Crystal record: ScNbN2 (P-3m1)

ScNbN2 was built from ScNbN2 (P63/mmc; itself a constructed crystal) by rearranging the Sc and Nb atoms into a pattern of space group P-3m1.

How was it computed?
VASP relaxed the cell in r2SCAN, with PBE PAW potentials (N, Sc_sv, Nb_sv), a 520 eV cutoff, Gaussian smearing of 0.1 eV. A copy was also relaxed with PBEsol (Quantum ESPRESSO) and the machine-learned potential PET-OMAD-S.

Computing times, on virtual CPUs of a shared Intel Xeon server
Method | k-points | One run
r2SCAN (VASP) | 11×11×2 | not given
r2SCAN (GPAW) | 11×11×2 | 13 min on 8 CPUs
PBEsol (Quantum ESPRESSO) | 11×11×2 | not given
TASK (VASP) | 11×11×2 | not given
HSE06 (VASP) | 6×6×1 | not given
PET-OMAD-S | n/a | under 1 s on 1 CPU
One run is the wall time to compute the 16-atom cell from scratch, at fixed geometry with those k-points, plus any analysis of its bands, orbitals and charges, which differs between methods.

The density of states is a broadened average over interpolated bands, and can be 20% or more from the value at the Fermi level itself.

Where are the atoms?
The crystal is trigonal (P-3m1). Its primitive cell in POSCAR format:
ScNbN2
1.0
3.093 0 0
-1.5465 2.6786 0
0 0 21.2098
N Sc Nb
8 4 4
Direct
0.3333 0.6667 0.3123
0.3333 0.6667 0.8084
0.6667 0.3333 0.1916
0.6667 0.3333 0.6877
0.6667 0.3333 0.0619
0.6667 0.3333 0.5618
0.3333 0.6667 0.4382
0.3333 0.6667 0.9381
0 0 0
0 0 0.5
0.3333 0.6667 0.1249
0.6667 0.3333 0.8751
0 0 0.2466
0 0 0.7534
0.3333 0.6667 0.6248
0.6667 0.3333 0.3752

What is known of its stability?
At 0 K, PET-OMAD-S finds it unstable, with imaginary vibration in a supercell of 64 atoms (down to 98i cm⁻¹). In r2SCAN another ordering, of space group P63/mmc, lies 189 meV/atom lower.

What does the calculation predict?
Method | Formation energy (eV/atom) | Volume per atom (Å³) | Bulk modulus (GPa) | Density of states within 0.4 eV of E_F (states/eV per atom)
r2SCAN | −1.722 | 10.98 | n/a | 0.18
PBEsol | −1.700 | 10.70 | n/a | 0.20
PET-OMAD-S | −1.696 | 10.71 | 246 | n/a

It has no band gap in r2SCAN, and the states at the Fermi level are mainly Nb d.